Relaxed structures from a DFT study of Ta(NtBu)(NEt2)3 adsorbed on bare NiSi(010), in the setting Pnma, whose b is the shortest axis

They can include metastable forms and reference structures, such as a clean host or a free molecule. Learned potentials proposed many of the starting structures, and made any amorphous part.

A slab (C16H39N4Ni80Si80Ta), relaxed in r2SCAN+rVV10 with the first 64 atoms held:
220
Lattice="15.057 0 0 -1.2938 15.0013 0 0 0 31" pbc="T T F"
Si 0.959 0.353 5
Si 8.488 0.353 5
Si 4.033 0.986 5
Si 11.562 0.986 5
Ni 6.283 1.199 5
Ni 13.811 1.199 5
Ni 0.978 2.612 5
Ni 8.506 2.612 5
Si 4.4 4.103 5
Si 11.929 4.103 5
Si -0.054 4.736 5
Si 7.474 4.736 5
Ni 2.195 4.949 5
Ni 9.724 4.949 5
Ni 4.419 6.363 5
Ni 11.947 6.363 5
Si 0.312 7.853 5
Si 7.841 7.853 5
Si 3.386 8.487 5
Si 10.915 8.487 5
Ni 5.636 8.699 5
Ni 13.165 8.699 5
Ni 0.331 10.113 5
Ni 7.859 10.113 5
Si 3.753 11.604 5
Si 11.282 11.604 5
Si -0.701 12.237 5
Si 6.827 12.237 5
Ni 1.548 12.45 5
Ni 9.077 12.45 5
Ni 3.772 13.863 5
Ni 11.3 13.863 5
Ni 2.463 1.138 6.674
Ni 9.991 1.138 6.674
Ni 4.686 2.551 6.674
Ni 12.215 2.551 6.674
Si 6.936 2.764 6.674
Si 14.464 2.764 6.674
Si 2.482 3.398 6.674
Si 10.01 3.398 6.674
Ni 5.904 4.888 6.674
Ni 13.432 4.888 6.674
Ni 0.599 6.302 6.674
Ni 8.127 6.302 6.674
Si 2.848 6.515 6.674
Si 10.377 6.515 6.674
Si 5.922 7.148 6.674
Si 13.451 7.148 6.674
Ni 1.816 8.639 6.674
Ni 9.344 8.639 6.674
Ni 4.04 10.052 6.674
Ni 11.568 10.052 6.674
Si 6.289 10.265 6.674
Si 13.818 10.265 6.674
Si 1.835 10.898 6.674
Si 9.363 10.898 6.674
Ni 5.257 12.389 6.674
Ni 12.785 12.389 6.674
Ni -0.048 13.802 6.674
Ni 7.48 13.802 6.674
Si 2.201 14.015 6.674
Si 9.73 14.015 6.674
Si 5.275 14.649 6.674
Si 12.804 14.649 6.674
Si 8.356 0.51 8.182
Si 11.707 0.847 8.158
Si 11.767 4.261 8.177
Si 0.111 4.602 8.152
Si 0.197 7.975 8.18
Si 3.496 8.384 8.19
Si 3.618 11.723 8.182
Si 6.951 12.118 8.177
Ni 13.93 1.134 8.342
Ni 1.095 2.54 8.347
Ni 4.49 6.321 8.343
Ni 5.71 8.667 8.345
Ni 0.28 10.205 8.347
Ni 9.172 12.405 8.343
Ni 3.719 13.957 8.344
Si 1.06 0.274 8.425
Si 3.983 1.075 8.419
Ni 6.231 1.307 8.393
Ni 8.458 2.752 8.417
Si 4.517 4.048 8.429
Si 7.395 4.835 8.438
Ni 2.32 4.896 8.365
Si 7.907 7.783 8.422
Si 10.838 8.562 8.381
Ni 13.104 8.772 8.392
Ni 7.932 10.058 8.365
Si 11.362 11.544 8.415
Si -0.77 12.314 8.42
Ni 1.483 12.534 8.368
Ni 11.398 13.802 8.37
Ni 9.657 5.059 8.474
Ni 11.867 6.488 8.457
Ni 12.234 2.557 9.514
Ni 13.476 4.841 9.545
Ni 10.032 1.148 9.571
Ni 0.618 6.301 9.589
Ni 1.825 8.637 9.634
Ni 4.011 10.08 9.611
Ni 5.262 12.392 9.596
Ni 7.48 13.822 9.566
Si 14.468 2.808 9.86
Si 2.822 6.608 9.899
Si 13.589 7.061 9.882
Si 6.228 10.363 9.893
Si 1.895 10.876 9.918
Si 9.69 14.102 9.886
Si 5.36 14.613 9.882
Si 10.167 3.391 10.024
Ni 2.558 1.123 10.233
Si 2.382 3.392 10.164
Ni 5.942 4.902 10.238
Si 5.775 7.189 10.154
Ni 9.364 8.662 10.167
Ni 11.545 10.133 10.225
Si 13.863 10.221 10.167
Si 9.279 10.939 10.162
Ni -0.038 13.85 10.247
Si 2.249 13.924 10.167
Si 12.761 14.648 10.155
Ni 4.715 2.635 10.272
Si 7.033 2.835 10.265
Ni 8.002 6.393 10.281
Ni 12.861 12.37 10.252
Si 10.162 5.88 10.632
Si 11.363 7.995 11.042
Ni 12.327 5.97 11.428
Si 8.75 0.006 11.519
Ni 6.623 1.024 11.538
Si 11.207 1.256 11.538
Ni 13.54 1.494 11.45
Ni 8.909 2.313 11.513
Si 12.485 3.63 11.488
Si 4.058 4.479 11.544
Si -0.375 4.974 11.528
Ni 1.896 5.277 11.492
Si 7.489 8.306 11.471
Ni 13.483 8.484 11.542
Ni 5.288 9.072 11.502
Ni 0.677 9.836 11.529
Ni 8.769 12.804 11.494
Ni 4.148 13.591 11.513
Si 0.681 0.681 11.622
Si 4.431 0.709 11.595
Ni 0.734 2.915 11.611
Ni 4.157 6.701 11.632
Si 0.555 7.514 11.564
Si 2.997 8.727 11.611
Ni 7.604 10.495 11.6
Si 3.993 11.27 11.581
Si 10.969 11.97 11.629
Ni 1.877 12.253 11.618
Si 6.451 12.507 11.568
Ni 11.065 14.193 11.579
Si -0.332 11.966 11.675
Si 8.12 4.575 11.913
Ni 10.437 4.248 12.272
H 5.778 6.16 12.986
H 7.236 1.928 13.308
H 10.114 7.326 13.289
H 7.26 6.939 13.495
H 5.514 3.707 13.558
N 7.295 4.844 13.632
H 11.513 9.298 13.723
H 12.927 2.137 13.847
C 6.561 6.139 13.764
H 9.149 8.63 13.948
H 12.114 5.958 14.014
C 6.423 3.752 14.176
H 13.099 4.535 14.177
C 9.941 7.913 14.206
C 7.036 2.379 14.288
N 11.02 4.196 14.294
H 10.41 2.192 14.382
C 12.212 5.029 14.586
C 11.213 8.669 14.565
Ta 9.204 5.126 14.702
H 6.342 1.724 14.819
H 7.982 2.39 14.831
H 12.037 7.99 14.792
C 12.505 2.171 14.852
C 11.136 2.828 14.897
C 5.929 6.457 15.106
H 5.602 7.498 15.068
H 12.398 1.137 15.19
H 6.128 4.072 15.175
N 9.467 6.992 15.243
H 5.044 5.851 15.301
H 11.063 9.325 15.423
H 13.228 2.662 15.506
H 10.818 2.892 15.943
H 6.629 6.343 15.936
H 8.827 9.681 15.958
C 12.431 5.337 16.06
H 7.413 8.633 16.069
H 13.329 5.951 16.167
N 8.77 4.426 16.274
H 11.588 5.886 16.483
C 9.275 7.625 16.55
C 8.381 8.858 16.518
H 12.576 4.431 16.65
H 7.386 2.131 17.012
H 10.252 7.898 16.97
H 9.135 1.865 17.062
H 8.847 6.872 17.208
H 8.21 9.209 17.537
C 8.302 2.373 17.55
C 8.528 3.89 17.593
H 6.409 4.368 17.562
H 10.634 3.692 18.091
C 7.282 4.556 18.19
H 7.416 5.636 18.276
C 9.745 4.193 18.477
H 9.945 5.265 18.506
H 8.211 1.985 18.567
H 7.08 4.157 19.186
H 9.569 3.844 19.497

A slab (C16H39N4Ni80Si80Ta), relaxed in r2SCAN+rVV10 with the first 64 atoms held:
220
Lattice="15.057 0 0 -1.2938 15.0013 0 0 0 31" pbc="T T F"
Si 0.959 0.353 5
Si 8.488 0.353 5
Si 4.033 0.986 5
Si 11.562 0.986 5
Ni 6.283 1.199 5
Ni 13.811 1.199 5
Ni 0.978 2.612 5
Ni 8.506 2.612 5
Si 4.4 4.103 5
Si 11.929 4.103 5
Si -0.054 4.736 5
Si 7.474 4.736 5
Ni 2.195 4.949 5
Ni 9.724 4.949 5
Ni 4.419 6.363 5
Ni 11.947 6.363 5
Si 0.312 7.853 5
Si 7.841 7.853 5
Si 3.386 8.487 5
Si 10.915 8.487 5
Ni 5.636 8.699 5
Ni 13.165 8.699 5
Ni 0.331 10.113 5
Ni 7.859 10.113 5
Si 3.753 11.604 5
Si 11.282 11.604 5
Si -0.701 12.237 5
Si 6.827 12.237 5
Ni 1.548 12.45 5
Ni 9.077 12.45 5
Ni 3.772 13.863 5
Ni 11.3 13.863 5
Ni 2.463 1.138 6.674
Ni 9.991 1.138 6.674
Ni 4.686 2.551 6.674
Ni 12.215 2.551 6.674
Si 6.936 2.764 6.674
Si 14.464 2.764 6.674
Si 2.482 3.398 6.674
Si 10.01 3.398 6.674
Ni 5.904 4.888 6.674
Ni 13.432 4.888 6.674
Ni 0.599 6.302 6.674
Ni 8.127 6.302 6.674
Si 2.848 6.515 6.674
Si 10.377 6.515 6.674
Si 5.922 7.148 6.674
Si 13.451 7.148 6.674
Ni 1.816 8.639 6.674
Ni 9.344 8.639 6.674
Ni 4.04 10.052 6.674
Ni 11.568 10.052 6.674
Si 6.289 10.265 6.674
Si 13.818 10.265 6.674
Si 1.835 10.898 6.674
Si 9.363 10.898 6.674
Ni 5.257 12.389 6.674
Ni 12.785 12.389 6.674
Ni -0.048 13.802 6.674
Ni 7.48 13.802 6.674
Si 2.201 14.015 6.674
Si 9.73 14.015 6.674
Si 5.275 14.649 6.674
Si 12.804 14.649 6.674
Si 8.335 0.491 8.171
Si 11.722 0.861 8.165
Si 11.803 4.225 8.182
Si 0.064 4.621 8.185
Si 0.17 7.985 8.175
Si 3.514 8.386 8.184
Si 3.631 11.749 8.188
Si 6.967 12.102 8.17
Ni 1.059 2.558 8.334
Si 4.47 4.082 8.342
Ni 0.276 10.22 8.345
Ni 9.187 12.391 8.337
Si 1.073 0.287 8.434
Si 3.956 1.057 8.399
Ni 13.935 1.149 8.36
Ni 6.217 1.29 8.43
Si 7.402 4.812 8.421
Ni 2.281 4.915 8.38
Ni 9.657 5.017 8.379
Ni 4.504 6.325 8.392
Ni 11.891 6.454 8.354
Ni 5.74 8.641 8.37
Si 10.842 8.558 8.423
Ni 13.095 8.79 8.373
Ni 7.951 10.039 8.374
Si 11.38 11.535 8.427
Si -0.76 12.331 8.425
Ni 1.495 12.555 8.382
Ni 11.415 13.802 8.369
Ni 3.732 13.987 8.395
Ni 8.404 2.712 8.457
Si 7.935 7.759 8.454
Ni 10.018 1.113 9.556
Ni 12.229 2.562 9.594
Ni 13.445 4.875 9.622
Ni 0.558 6.33 9.589
Ni 1.811 8.664 9.591
Ni 4.035 10.085 9.597
Ni 5.302 12.416 9.593
Ni 7.498 13.813 9.551
Si 14.455 2.844 9.908
Si 10.103 3.343 9.896
Si 2.759 6.652 9.887
Si 13.507 7.12 9.908
Si 6.251 10.357 9.894
Si 1.911 10.886 9.899
Si 9.719 14.053 9.871
Si 5.461 14.685 10.034
Ni 4.58 2.67 10.107
Ni 2.566 1.117 10.248
Si 2.246 3.366 10.187
Si 10.396 6.425 10.182
Si 5.866 7.136 10.183
Ni 11.576 10.107 10.243
Si 13.866 10.2 10.169
Si 9.319 10.907 10.155
Si 2.263 13.967 10.225
Si 12.779 14.686 10.175
Ni 6.004 4.823 10.263
Ni 8.101 6.308 10.308
Ni 9.413 8.61 10.252
Ni 12.883 12.393 10.252
Ni -0.025 13.894 10.287
Si 6.851 2.436 10.422
Si 3.981 4.601 11.256
Si 4.774 0.812 11.418
Si 11.301 1.167 11.422
Ni 13.542 1.534 11.512
Ni 8.887 2.294 11.514
Ni 1.814 5.315 11.47
Ni 12.285 6.08 11.511
Ni 5.338 9.025 11.478
Ni 0.705 9.846 11.523
Si 6.496 12.448 11.546
Ni 8.798 12.766 11.491
Ni 4.175 13.58 11.49
Si 7.704 14.95 11.508
Si 12.192 3.756 11.564
Ni 10.053 4.698 11.599
Si 14.585 4.978 11.617
Ni 4.14 6.765 11.594
Si 0.548 7.526 11.561
Si 7.539 8.204 11.621
Si 11.283 8.209 11.642
Ni 13.486 8.509 11.598
Si 3.002 8.788 11.565
Ni 7.649 10.417 11.579
Si 4.01 11.263 11.558
Si 11.004 11.921 11.633
Si -0.31 11.968 11.639
Ni 1.895 12.252 11.61
Ni 11.112 14.137 11.567
Si 0.686 0.725 11.678
Ni 0.67 2.96 11.703
Si 7.81 4.355 11.751
Ni 6.942 0.749 12.19
H 5.1 3.424 12.994
H 5.854 5.901 13.349
H 8.381 6.46 13.427
N 7.469 4.557 13.634
H 10.315 1.538 13.659
H 9.496 5.128 13.732
H 3.807 13.665 13.706
C 5.063 3.972 13.942
C 6.115 5.057 14.008
C 8.524 5.558 14.037
H 4.064 4.396 14.059
H 6.388 13.601 14.218
H 7.678 14.764 14.216
N 7.049 0.614 14.268
H 11.458 2.665 14.317
H 12.177 0.293 14.518
H 5.016 1.087 14.454
C 10.748 1.879 14.604
Ta 7.859 2.544 14.614
H 5.2 3.243 14.739
C 6.709 14.544 14.673
C 3.857 13.976 14.757
C 5.715 0.375 14.898
H 6.163 5.436 15.03
H 2.837 13.962 15.148
C 11.49 0.719 15.253
H 4.435 13.225 15.297
N 9.657 2.452 15.395
C 8.589 5.961 15.495
H 9.48 6.579 15.625
H 9.515 14.933 15.575
H 7.733 6.567 15.793
H 5.787 0.622 15.961
H 12.082 1.034 16.114
N 7.033 2.925 16.137
H 11.056 4.68 16.096
H 8.662 5.104 16.16
C 6.889 14.358 16.173
H 7.629 13.572 16.341
H 12.186 3.357 16.38
H 8.54 0.271 16.65
C 10.092 2.844 16.738
C 11.264 3.82 16.734
H 4.51 3.99 16.682
H 5.968 14.05 16.669
H 4.484 2.221 16.758
H 9.238 3.289 17.24
H 10.369 1.948 17.309
C 4.841 3.123 17.254
C 6.369 3.114 17.413
H 6.51 5.285 17.405
H 11.443 4.181 17.748
H 6.425 1.009 17.968
C 6.78 4.449 18.049
H 4.375 3.177 18.24
H 7.853 4.492 18.24
C 6.766 1.969 18.355
H 7.849 1.923 18.475
H 6.263 4.573 19.002
H 6.315 2.123 19.338

A slab (C16H39N4Ni80Si80Ta), relaxed in r2SCAN+rVV10 with the first 64 atoms held:
220
Lattice="15.057 0 0 -1.2938 15.0013 0 0 0 31" pbc="T T F"
Si 0.959 0.353 5
Si 8.488 0.353 5
Si 4.033 0.986 5
Si 11.562 0.986 5
Ni 6.283 1.199 5
Ni 13.811 1.199 5
Ni 0.978 2.612 5
Ni 8.506 2.612 5
Si 4.4 4.103 5
Si 11.929 4.103 5
Si -0.054 4.736 5
Si 7.474 4.736 5
Ni 2.195 4.949 5
Ni 9.724 4.949 5
Ni 4.419 6.363 5
Ni 11.947 6.363 5
Si 0.312 7.853 5
Si 7.841 7.853 5
Si 3.386 8.487 5
Si 10.915 8.487 5
Ni 5.636 8.699 5
Ni 13.165 8.699 5
Ni 0.331 10.113 5
Ni 7.859 10.113 5
Si 3.753 11.604 5
Si 11.282 11.604 5
Si -0.701 12.237 5
Si 6.827 12.237 5
Ni 1.548 12.45 5
Ni 9.077 12.45 5
Ni 3.772 13.863 5
Ni 11.3 13.863 5
Ni 2.463 1.138 6.674
Ni 9.991 1.138 6.674
Ni 4.686 2.551 6.674
Ni 12.215 2.551 6.674
Si 6.936 2.764 6.674
Si 14.464 2.764 6.674
Si 2.482 3.398 6.674
Si 10.01 3.398 6.674
Ni 5.904 4.888 6.674
Ni 13.432 4.888 6.674
Ni 0.599 6.302 6.674
Ni 8.127 6.302 6.674
Si 2.848 6.515 6.674
Si 10.377 6.515 6.674
Si 5.922 7.148 6.674
Si 13.451 7.148 6.674
Ni 1.816 8.639 6.674
Ni 9.344 8.639 6.674
Ni 4.04 10.052 6.674
Ni 11.568 10.052 6.674
Si 6.289 10.265 6.674
Si 13.818 10.265 6.674
Si 1.835 10.898 6.674
Si 9.363 10.898 6.674
Ni 5.257 12.389 6.674
Ni 12.785 12.389 6.674
Ni -0.048 13.802 6.674
Ni 7.48 13.802 6.674
Si 2.201 14.015 6.674
Si 9.73 14.015 6.674
Si 5.275 14.649 6.674
Si 12.804 14.649 6.674
Si 8.351 0.486 8.17
Si 11.697 0.865 8.18
Si 11.792 4.239 8.182
Si 0.093 4.609 8.168
Si 0.186 7.983 8.179
Si 3.524 8.366 8.178
Si 3.613 11.727 8.176
Si 6.976 12.115 8.18
Ni 8.449 2.716 8.345
Ni 2.308 4.9 8.346
Ni 3.714 13.965 8.343
Si 1.053 0.291 8.424
Si 3.965 1.075 8.421
Ni 13.917 1.15 8.354
Ni 6.217 1.294 8.366
Ni 1.079 2.554 8.374
Si 4.497 4.038 8.424
Si 7.403 4.822 8.423
Ni 9.656 5.043 8.37
Ni 4.511 6.304 8.354
Ni 11.877 6.481 8.396
Si 7.934 7.794 8.423
Ni 5.742 8.654 8.356
Ni 13.095 8.793 8.382
Ni 7.963 10.055 8.384
Ni 0.267 10.215 8.369
Si -0.795 12.328 8.447
Ni 9.2 12.377 8.4
Ni 1.475 12.536 8.382
Ni 11.395 13.792 8.388
Si 10.832 8.592 8.455
Si 11.401 11.504 8.486
Ni 9.996 1.14 9.594
Ni 12.207 2.57 9.59
Ni 13.463 4.874 9.571
Ni 0.611 6.31 9.574
Ni 1.844 8.627 9.598
Ni 4.035 10.067 9.597
Ni 5.265 12.396 9.566
Ni 7.459 13.832 9.582
Si 14.429 2.845 9.891
Si 10.084 3.366 9.888
Si 2.829 6.581 9.9
Si 13.558 7.112 9.881
Si 6.244 10.354 9.891
Si 1.931 10.863 9.895
Si 9.675 14.112 9.869
Si 5.346 14.632 9.894
Si 6.977 2.691 10.167
Si 2.424 3.444 10.169
Ni 5.973 4.876 10.248
Ni 8.11 6.37 10.239
Si 10.402 6.483 10.196
Si 5.81 7.152 10.156
Si 13.822 10.173 10.18
Si 9.339 10.926 10.216
Si 2.254 13.963 10.166
Si 12.746 14.663 10.164
Ni 2.552 1.149 10.252
Ni 4.682 2.633 10.258
Ni 9.426 8.638 10.333
Ni 12.839 12.367 10.325
Ni -0.045 13.882 10.257
Ni 11.544 10.122 10.46
Ni 12.328 6.071 11.436
Ni 8.78 12.793 11.449
Ni 13.507 1.524 11.48
Ni 8.874 2.345 11.514
Si 12.177 3.764 11.549
Ni 1.888 5.298 11.517
Si 0.602 7.501 11.522
Ni 5.317 9.038 11.496
Ni 0.688 9.824 11.474
Si -0.26 11.952 11.541
Si 6.479 12.505 11.482
Ni 4.15 13.59 11.508
Si 8.744 0.023 11.566
Si 0.671 0.731 11.602
Si 4.423 0.721 11.647
Ni 6.626 1.001 11.604
Si 11.198 1.23 11.554
Ni 0.756 2.943 11.585
Si 7.841 4.458 11.635
Ni 10.051 4.75 11.58
Si -0.417 4.962 11.553
Ni 4.179 6.681 11.626
Si 7.483 8.223 11.553
Ni 13.511 8.467 11.606
Si 3.021 8.701 11.576
Ni 7.634 10.444 11.59
Si 4.032 11.268 11.562
Ni 1.92 12.255 11.588
Ni 11.056 14.199 11.551
Si 4.098 4.457 11.667
Si 11.28 8.185 11.811
Si 10.973 11.967 11.837
H 9.998 6.107 13.217
H 12.974 13.775 13.298
H 8.84 7.398 13.49
H 13.733 8.484 13.511
H 7.978 11.025 13.529
H 13.09 11.209 13.533
N 10.857 7.955 13.757
N 11.082 11.763 13.829
H 12.294 6.418 13.861
C 9.749 6.946 13.894
H 6.695 9.926 14.027
H 9.276 12.832 13.987
H 10.69 13.836 14.001
C 12.541 11.852 14.231
C 13.141 13.247 14.241
C 12.072 7.344 14.412
C 7.455 10.609 14.42
H 6.181 12.329 14.43
C 10.285 12.9 14.408
H -0.837 13.154 14.377
C 13.309 8.202 14.492
Ta 10.295 9.879 14.589
H 14.1 7.63 14.984
H 13.144 9.118 15.055
C 6.789 11.77 15.144
H 12.753 13.865 15.051
H 8.548 5.819 15.224
N 8.443 9.871 15.207
H 12.65 11.413 15.221
C 9.488 6.372 15.274
H 11.775 7.076 15.423
H 6.911 7.669 15.49
H 10.259 5.668 15.585
H 7.519 12.454 15.58
H 5.816 8.992 15.882
H 6.126 11.42 15.937
C 10.234 12.966 15.924
H 9.387 7.143 16.038
C 6.688 8.438 16.232
N 11.07 9.741 16.165
H 9.715 13.884 16.208
H 9.688 12.124 16.351
H 11.227 12.989 16.373
C 7.893 9.343 16.457
H 13.673 10.126 16.875
H 8.683 8.789 16.958
H 7.618 10.174 17.12
H 12.714 7.803 17.234
H 6.417 7.946 17.167
H 12.743 11.542 17.401
C 11.629 9.671 17.501
C 12.929 10.483 17.587
H 11.031 7.595 17.757
C 11.926 8.212 17.866
H 10.356 11.269 18.256
C 10.632 10.247 18.517
H 9.726 9.645 18.569
H 13.351 10.388 18.589
H 12.259 8.152 18.904
H 11.09 10.259 19.508

A slab (C16H39N4Ni80Si80Ta), relaxed in r2SCAN+rVV10 with the first 64 atoms held:
220
Lattice="15.057 0 0 -1.2938 15.0013 0 0 0 31" pbc="T T F"
Si 0.959 0.353 5
Si 8.488 0.353 5
Si 4.033 0.986 5
Si 11.562 0.986 5
Ni 6.283 1.199 5
Ni 13.811 1.199 5
Ni 0.978 2.612 5
Ni 8.506 2.612 5
Si 4.4 4.103 5
Si 11.929 4.103 5
Si -0.054 4.736 5
Si 7.474 4.736 5
Ni 2.195 4.949 5
Ni 9.724 4.949 5
Ni 4.419 6.363 5
Ni 11.947 6.363 5
Si 0.312 7.853 5
Si 7.841 7.853 5
Si 3.386 8.487 5
Si 10.915 8.487 5
Ni 5.636 8.699 5
Ni 13.165 8.699 5
Ni 0.331 10.113 5
Ni 7.859 10.113 5
Si 3.753 11.604 5
Si 11.282 11.604 5
Si -0.701 12.237 5
Si 6.827 12.237 5
Ni 1.548 12.45 5
Ni 9.077 12.45 5
Ni 3.772 13.863 5
Ni 11.3 13.863 5
Ni 2.463 1.138 6.674
Ni 9.991 1.138 6.674
Ni 4.686 2.551 6.674
Ni 12.215 2.551 6.674
Si 6.936 2.764 6.674
Si 14.464 2.764 6.674
Si 2.482 3.398 6.674
Si 10.01 3.398 6.674
Ni 5.904 4.888 6.674
Ni 13.432 4.888 6.674
Ni 0.599 6.302 6.674
Ni 8.127 6.302 6.674
Si 2.848 6.515 6.674
Si 10.377 6.515 6.674
Si 5.922 7.148 6.674
Si 13.451 7.148 6.674
Ni 1.816 8.639 6.674
Ni 9.344 8.639 6.674
Ni 4.04 10.052 6.674
Ni 11.568 10.052 6.674
Si 6.289 10.265 6.674
Si 13.818 10.265 6.674
Si 1.835 10.898 6.674
Si 9.363 10.898 6.674
Ni 5.257 12.389 6.674
Ni 12.785 12.389 6.674
Ni -0.048 13.802 6.674
Ni 7.48 13.802 6.674
Si 2.201 14.015 6.674
Si 9.73 14.015 6.674
Si 5.275 14.649 6.674
Si 12.804 14.649 6.674
Si 8.368 0.46 8.2
Si 11.689 0.874 8.196
Si 11.804 4.215 8.191
Si 0.074 4.616 8.187
Si 0.184 7.978 8.183
Si 3.516 8.378 8.191
Si 3.635 11.719 8.194
Si 6.947 12.13 8.199
Ni 11.895 6.454 8.348
Si 1.052 0.291 8.423
Si 3.968 1.066 8.423
Ni 13.915 1.151 8.374
Ni 6.226 1.275 8.367
Ni 1.062 2.557 8.363
Ni 8.451 2.7 8.364
Si 4.487 4.043 8.421
Si 7.41 4.816 8.42
Ni 2.295 4.897 8.374
Ni 9.665 5.029 8.377
Ni 4.503 6.311 8.374
Si 7.93 7.798 8.424
Si 10.85 8.57 8.424
Ni 5.734 8.656 8.36
Ni 13.105 8.784 8.371
Ni 7.944 10.065 8.371
Ni 0.279 10.211 8.352
Si 11.369 11.543 8.425
Si -0.767 12.321 8.425
Ni 9.17 12.405 8.354
Ni 1.491 12.532 8.367
Ni 11.384 13.808 8.36
Ni 3.722 13.953 8.354
Ni 10.009 1.124 9.63
Ni 12.218 2.566 9.625
Ni 13.447 4.884 9.611
Ni 0.589 6.32 9.596
Ni 1.828 8.642 9.611
Ni 4.033 10.071 9.63
Ni 5.269 12.383 9.64
Ni 7.472 13.813 9.642
Si 14.447 2.856 9.935
Si 10.098 3.358 9.906
Si 2.808 6.606 9.907
Si 13.521 7.117 9.905
Si 6.255 10.343 9.912
Si 1.909 10.877 9.91
Si 9.697 14.082 9.913
Si 5.349 14.619 9.918
Si 6.955 2.673 10.174
Si 2.345 3.395 10.188
Ni 5.974 4.884 10.24
Si 10.422 6.456 10.163
Si 5.843 7.175 10.174
Si 13.859 10.195 10.169
Si 9.295 10.933 10.167
Si 2.243 13.928 10.173
Si 12.695 14.648 10.163
Ni 2.539 1.118 10.251
Ni 4.663 2.62 10.252
Ni 8.122 6.38 10.252
Ni 9.424 8.64 10.253
Ni 11.562 10.125 10.255
Ni 12.861 12.375 10.256
Ni -0.057 13.867 10.252
Ni 13.507 1.514 11.502
Ni 8.857 2.344 11.508
Si 4.065 4.483 11.542
Ni 1.877 5.291 11.494
Ni 12.308 6.089 11.523
Si 0.559 7.522 11.544
Ni 5.345 9.028 11.514
Ni 0.694 9.84 11.521
Ni 8.786 12.776 11.53
Ni 4.125 13.593 11.533
Si 8.733 0.017 11.597
Si 0.628 0.715 11.553
Si 4.413 0.709 11.633
Ni 6.616 0.995 11.625
Si 11.201 1.195 11.592
Si 12.164 3.764 11.583
Si 7.864 4.463 11.58
Ni 10.057 4.762 11.59
Si -0.428 4.984 11.569
Ni 4.182 6.696 11.622
Si 7.545 8.212 11.62
Si 11.296 8.217 11.644
Ni 13.498 8.504 11.599
Si 3.034 8.737 11.562
Ni 7.644 10.427 11.605
Si 3.998 11.271 11.595
Si 10.981 11.949 11.646
Si -0.324 11.96 11.648
Ni 1.88 12.248 11.619
Si 6.478 12.449 11.594
Ni 11.064 14.172 11.627
Ni 0.722 2.942 11.706
H 1.236 2.821 13.551
H 5.601 6.133 13.627
H 5.465 3.578 13.697
H 2.354 0.622 13.968
H 2.901 2.989 14.117
H 1.822 8.116 14.17
H 14.154 2.542 14.398
H 7.186 6.027 14.418
H -0.486 6.533 14.37
C 1.914 2.673 14.46
H 7.006 3.466 14.565
C 6.109 6.098 14.6
H -0.38 8.271 14.648
C 5.926 3.592 14.69
H 14.005 4.265 14.734
C 1.914 1.189 14.793
H 3.388 7.677 14.823
H 0.908 0.8 14.963
H 5.903 7.035 15.121
C -0.569 7.31 15.132
C 2.377 7.975 15.109
C 14.081 3.28 15.201
H 5.539 2.738 15.251
H 2.921 10.05 15.256
C 5.6 4.904 15.415
N 1.5 3.547 15.52
H 13.461 7.322 15.503
N 4.18 5.02 15.583
H 2.514 1.003 15.687
H 13.155 3.083 15.745
N 1.8 6.871 15.862
C 2.414 9.296 15.864
C 0.218 3.213 16.143
H 1.413 9.673 16.08
Ta 2.542 5.093 16.291
C 0.407 7.051 16.272
H 0.27 2.215 16.601
H 7.377 4.87 16.678
C 6.29 4.904 16.788
H 0.09 6.143 16.808
H 2.955 9.191 16.807
H 0.062 3.903 16.981
H 0.334 7.861 17.012
H 3.921 2.728 17.284
H 6.02 5.806 17.341
H 5.973 4.036 17.369
H 2.426 2.192 18.062
C 3.424 2.593 18.249
N 2.614 4.937 18.295
H 1.539 6.697 18.644
H 3.949 7.337 18.618
H 3.995 1.855 18.815
C 3.346 3.902 19.016
C 2.28 6.074 19.151
H 4.365 4.237 19.259
C 3.477 6.945 19.522
H 2.842 3.725 19.978
H 1.799 5.699 20.066
H 4.228 6.383 20.08
H 3.163 7.788 20.141

The free adsorbate (C16H39N4Ta), relaxed in r2SCAN+rVV10:
60
C16H39N4Ta
Ta -0.006 0.037 -0.148
C -2.352 -1.577 2.62
C -0.821 -1.533 2.532
C -0.256 -0.786 3.747
C -0.264 -2.961 2.513
N -0.436 -0.845 1.334
H -2.756 -0.563 2.623
H -2.677 -2.087 3.53
H -2.764 -2.105 1.758
H -0.521 -1.297 4.676
H -0.653 0.23 3.786
H 0.831 -0.726 3.678
H 0.825 -2.941 2.433
H -0.658 -3.515 1.659
H -0.536 -3.496 3.426
C -1.068 3.913 1.278
C -0.249 2.652 1.526
N 0.171 1.97 0.308
C 0.978 2.773 -0.604
C 2.284 3.28 -0.005
H -1.932 3.695 0.648
H -0.482 4.694 0.791
H -1.428 4.317 2.226
H -0.843 1.941 2.101
H 0.621 2.903 2.149
H 0.394 3.618 -0.997
H 1.22 2.156 -1.481
H 2.104 3.989 0.804
H 2.881 3.789 -0.764
H 2.865 2.446 0.394
C 2.272 -3.128 -0.49
C 2.573 -1.682 -0.11
N 1.729 -0.712 -0.798
C 2.079 -0.48 -2.196
C 3.385 0.283 -2.397
H 2.92 -3.814 0.06
H 2.427 -3.309 -1.555
H 1.234 -3.366 -0.251
H 3.632 -1.463 -0.3
H 2.42 -1.554 0.963
H 2.121 -1.43 -2.748
H 1.263 0.084 -2.668
H 4.24 -0.28 -2.021
H 3.557 0.473 -3.459
H 3.359 1.24 -1.873
C -1.864 -2.637 -1.358
C -2.431 -1.262 -1.665
N -1.429 -0.21 -1.54
C -1.654 0.909 -2.447
C -2.9 1.727 -2.124
H -2.636 -3.404 -1.452
H -1.472 -2.666 -0.341
H -1.047 -2.876 -2.043
H -3.296 -1.069 -1.014
H -2.815 -1.255 -2.696
H -0.783 1.577 -2.419
H -1.714 0.535 -3.482
H -3.005 2.568 -2.813
H -3.801 1.116 -2.199
H -2.834 2.116 -1.106
